Relaxed surfaces of SrFI (P4/nmm)

Miller indices refer to the conventional cell with roughly a = 4.2 Å, c = 8.8 Å. A slab's termination, or an adsorbate's site, needn't be the most stable one. Unless it was free, the lattice is the bulk crystal's, which may come from another functional.

A (001) slab (4 F, 4 I and 4 Sr atoms), relaxed in r2SCAN+rVV10:
12
Lattice="4.2446 0 0 0 4.2446 0 0 0 30.0148" pbc="T T F"
I 3.183 3.183 7.67
Sr 1.061 1.061 9.293
F 3.183 1.061 10.614
F 1.061 3.183 10.614
Sr 3.183 3.183 11.936
I 1.061 1.061 13.529
I 3.183 3.183 16.486
Sr 1.061 1.061 18.079
F 3.183 1.061 19.401
F 1.061 3.183 19.401
Sr 3.183 3.183 20.721
I 1.061 1.061 22.345
